Relaxed structures: Co(0001) on CaF2(111) (fluorite structure)

The metal film is strained to fit the substrate, and the learned potential PET-MAD placed it. DFT then relaxed the substrate's upper half and the film's two nearest planes, with the rest of the film rigid.

The substrate's slab alone (9 Ca and 18 F atoms), relaxed in r2SCAN+rVV10:
27
Lattice="5.7447 3.3167 0 -5.7447 3.3167 0 0 0 26.9152" pbc="T T F"
F -3.825 2.212 5.5
F 0.004 2.212 5.5
F -1.91 5.528 5.5
Ca -3.829 4.42 6.313
Ca 0.001 4.42 6.313
Ca 3.831 4.42 6.313
F -5.742 3.316 7.116
F -1.912 3.316 7.116
F 1.917 3.316 7.116
F -1.914 1.105 8.659
F 1.916 1.105 8.659
F 0.001 4.422 8.659
Ca 0 0 9.454
Ca -1.915 3.317 9.454
Ca 1.915 3.317 9.454
F -3.83 2.211 10.252
F 0 2.211 10.252
F 3.83 2.211 10.252
F -1.917 3.314 11.797
F 1.913 3.314 11.797
F -0.002 6.631 11.797
Ca -0.004 2.21 12.597
Ca 3.825 2.21 12.597
Ca 1.91 5.526 12.597
F 1.911 1.103 13.413
F -0.004 4.42 13.413
F 3.826 4.42 13.413

The strained film alone (28 Co atoms), relaxed in r2SCAN+rVV10:
28
Lattice="5.7447 3.3167 0 -5.7447 3.3167 0 0 0 26.9152" pbc="T T F"
Co -0.799 0.821 15.695
Co 3.304 2.243 15.695
Co 0.842 2.717 15.695
Co -1.62 3.19 15.695
Co -4.082 3.664 15.695
Co 2.483 4.612 15.695
Co 0.021 5.086 15.695
Co 1.936 1.769 17.599
Co -0.526 2.242 17.599
Co -2.988 2.716 17.599
Co -5.45 3.19 17.599
Co 3.578 3.664 17.599
Co 1.116 4.138 17.599
Co -1.346 4.611 17.599
Co -0.8 0.82 19.622
Co 3.303 2.241 19.622
Co 0.841 2.715 19.622
Co -1.621 3.189 19.622
Co -4.083 3.663 19.622
Co 2.483 4.61 19.622
Co 0.021 5.084 19.622
Co 1.936 1.767 21.626
Co -0.526 2.241 21.626
Co -2.988 2.715 21.626
Co -5.45 3.189 21.626
Co 3.577 3.663 21.626
Co 1.115 4.136 21.626
Co -1.347 4.61 21.626
